Relaxed surfaces of LaCa6Pt3 (P63mc)

Miller indices refer to the conventional cell with roughly a = 10.3 Å, c = 6.7 Å. A slab's termination, or an adsorbate's site, needn't be the most stable one. Unless it was free, the lattice is the bulk crystal's, which may come from another functional.

A (10-10) slab (24 Ca, 4 La and 12 Pt atoms), relaxed in r2SCAN:
40
Lattice="6.6681 0 0 0 10.1203 0 0 0 31.733" pbc="T T F"
Ca 4.223 5.06 7.841
Ca 1.493 1.93 8.256
Ca 1.493 8.191 8.256
Ca 4.8 0 9.106
Pt 5.583 2.815 9.138
Pt 5.583 7.306 9.138
La 0.215 5.06 10.129
Pt 2.135 0 10.34
Ca 3.634 3.179 11.207
Ca 3.634 6.941 11.207
Ca 0.272 1.875 11.785
Ca 0.272 8.245 11.785
Pt 5.505 5.06 12.609
La 3.346 0 12.904
Ca 1.55 5.06 13.746
Pt 2.158 2.178 14.18
Pt 2.158 7.942 14.18
Ca 4.917 3.145 14.777
Ca 4.917 6.976 14.777
Ca 0.335 0 15.157
Ca 3.669 0 16.576
Ca 1.583 3.145 16.956
Ca 1.583 6.976 16.956
Pt 5.492 2.178 17.553
Pt 5.492 7.942 17.553
Ca 4.884 5.06 17.987
La 0.012 0 18.829
Pt 2.171 5.06 19.124
Ca 3.606 1.875 19.948
Ca 3.606 8.245 19.948
Ca 0.3 3.179 20.526
Ca 0.3 6.941 20.526
Pt 5.469 0 21.393
La 3.549 5.06 21.604
Ca 1.466 0 22.627
Pt 2.249 2.815 22.595
Pt 2.249 7.306 22.595
Ca 4.827 1.93 23.477
Ca 4.827 8.191 23.477
Ca 0.889 5.06 23.892

A (0001) slab (24 Ca, 4 La and 12 Pt atoms), relaxed in r2SCAN with the first 16 atoms held:
40
Lattice="10.1203 0 0 -5.0601 8.7644 0 0 0 28.6845" pbc="T T F"
Ca 1.896 1.095 12.404
Ca 8.224 1.095 12.404
Ca 5.06 6.575 12.404
Pt 0 3.322 12.987
Pt -2.183 7.103 12.987
Pt 2.183 7.103 12.987
La 0 5.843 14.196
Ca 5.06 0.718 14.488
Ca 3.152 4.023 14.488
Ca 6.968 4.023 14.488
Ca 0 2.189 15.738
Ca -3.164 7.67 15.738
Ca 3.164 7.67 15.738
Pt 2.877 1.661 16.321
Pt 7.243 1.661 16.321
Pt 5.06 5.443 16.321
Ca 5.06 0.736 7.898
Ca 3.168 4.014 7.898
Ca 6.952 4.014 7.898
Ca 0 2.166 9.298
Ca -3.184 7.681 9.298
Ca 3.184 7.681 9.298
Pt 2.867 1.655 9.634
Pt 7.254 1.655 9.634
Pt 5.06 5.454 9.634
La 5.06 2.921 10.857
Ca -1.915 4.737 11.164
Ca 1.915 4.737 11.164
Ca 0 8.054 11.164
La 5.06 2.921 17.49
Ca -2.013 4.681 17.693
Ca 2.013 4.681 17.693
Ca 0 8.167 17.693
Ca 1.948 1.125 19.089
Ca 8.172 1.125 19.089
Pt 0 3.352 19.136
Ca 5.06 6.515 19.089
Pt -2.157 7.088 19.136
Pt 2.157 7.088 19.136
La 0 5.843 20.47

A (10-11) slab (24 Ca, 4 La and 12 Pt atoms), relaxed in r2SCAN with the first 13 atoms held:
40
Lattice="10.1203 0 0 5.0601 11.0126 0 0 0 26.3679" pbc="T T F"
La 5.06 1.747 11.793
Ca 8.224 4.134 11.913
Ca 12.016 4.134 11.913
Pt 10.12 10.021 12.357
Ca 1.908 0.475 13.127
Ca 8.212 0.475 13.127
Ca 8.224 7.895 13.241
Ca 12.016 7.895 13.241
Ca 5.06 5.696 13.344
Pt 10.12 2.715 13.726
Ca 5.06 8.857 15.128
Ca 10.12 5.282 15.229
Ca 10.12 10.785 15.232
Ca 6.901 7.465 7.919
Ca 13.339 7.465 7.919
Ca 5.06 1.586 8.132
Pt 5.06 9.633 8.606
Ca 10.12 1.424 9.7
Ca 5.06 4.78 9.798
Ca 8.118 10.112 10.02
Ca 12.123 10.112 10.02
Pt 2.928 2.018 10.105
Pt 7.192 2.018 10.105
Ca 10.12 6.929 10.137
Pt 7.277 6.7 10.676
Pt 12.963 6.7 10.676
La 5.06 8.393 10.973
Ca 2.952 3.107 15.26
Ca 7.168 3.107 15.26
Pt 2.98 6.118 15.325
Pt 7.14 6.118 15.325
Pt 7.313 10.716 15.897
Pt 12.928 10.716 15.897
La 10.12 1.279 16.249
Pt 5.06 2.536 17.036
La 5.06 5.377 17.149
Ca 8.046 8.182 17.108
Ca 12.194 8.182 17.108
Ca 3.162 0.932 18.341
Ca 6.958 0.932 18.341

A (10-12) slab (48 Ca, 8 La and 24 Pt atoms), relaxed in r2SCAN with the first 33 atoms held:
80
Lattice="10.1203 0 0 0 18.7543 0 0 0 29.6544" pbc="T T F"
Ca 1.896 1.916 12.238
Ca 8.224 1.916 12.238
Ca 1.908 16.818 12.367
Ca 8.212 16.818 12.367
La 5.06 6.307 12.486
Ca 5.06 10.27 12.627
Pt 2.183 10.971 12.985
Pt 7.937 10.971 12.985
Ca 0 13.728 13.542
Pt 0 0.042 13.575
Ca 5.06 3.009 14.052
Ca 5.06 15.548 14.187
Pt 0 7.437 14.329
Ca 1.896 5.148 14.576
Ca 8.224 5.148 14.576
La 0 10.223 14.563
Pt 2.183 15.261 14.92
Pt 7.937 15.261 14.92
Ca 3.152 18.674 15.228
Ca 6.968 18.674 15.228
Ca 3.164 12.479 15.354
Ca 6.956 12.479 15.354
Ca 3.152 8.626 15.483
Ca 6.968 8.626 15.483
La 0 16.87 15.602
Ca 0 2.078 15.743
Pt 2.877 2.78 16.101
Pt 7.243 2.78 16.101
Ca 5.06 5.537 16.658
Pt 5.06 10.604 16.691
Ca 0 13.572 17.169
Ca 0 7.356 17.303
Pt 5.06 17.999 17.445
Ca 5.06 0.463 8.03
Ca 3.142 16.231 9.094
Ca 6.978 16.231 9.094
Ca 3.219 6.187 9.32
Ca 6.901 6.187 9.32
Ca 0 0.089 9.536
Pt 2.866 0.188 9.993
Pt 7.254 0.188 9.993
Ca 5.06 3.119 10.445
Pt 5.06 8.102 10.519
Ca 0 11.179 10.994
Pt 5.06 15.522 11.211
Ca 0 5.03 11.279
La 5.06 18.324 11.527
Ca 3.183 13.383 11.718
Ca 6.937 13.383 11.718
Pt 2.851 4.714 11.788
Pt 7.269 4.714 11.788
Ca 1.968 8.161 12.066
Ca 8.152 8.161 12.066
La 5.06 2.042 17.65
Ca 3.13 15.735 17.825
Ca 6.991 15.735 17.825
Pt 2.812 7.049 17.915
Pt 7.308 7.049 17.915
Ca 2.122 10.525 18.251
Ca 7.999 10.525 18.251
Ca 2.005 0.453 18.425
Ca 8.115 0.453 18.425
Ca 1.925 4.242 18.507
Ca 8.195 4.242 18.507
La 5.06 8.475 18.689
Ca 5.06 12.59 18.979
Pt 2.051 13.33 19.246
Pt 8.069 13.33 19.246
Pt 0 2.144 19.41
Pt 0 9.384 19.72
Ca 0 15.638 19.799
Ca 5.06 17.931 20.425
Pt 2.18 17.319 20.511
Pt 7.94 17.319 20.511
Ca 1.913 7.562 20.62
Ca 8.207 7.562 20.62
La 0 11.988 20.785
La 0 0.161 21.412
Ca 2.994 14.787 21.534
Ca 7.127 14.787 21.534
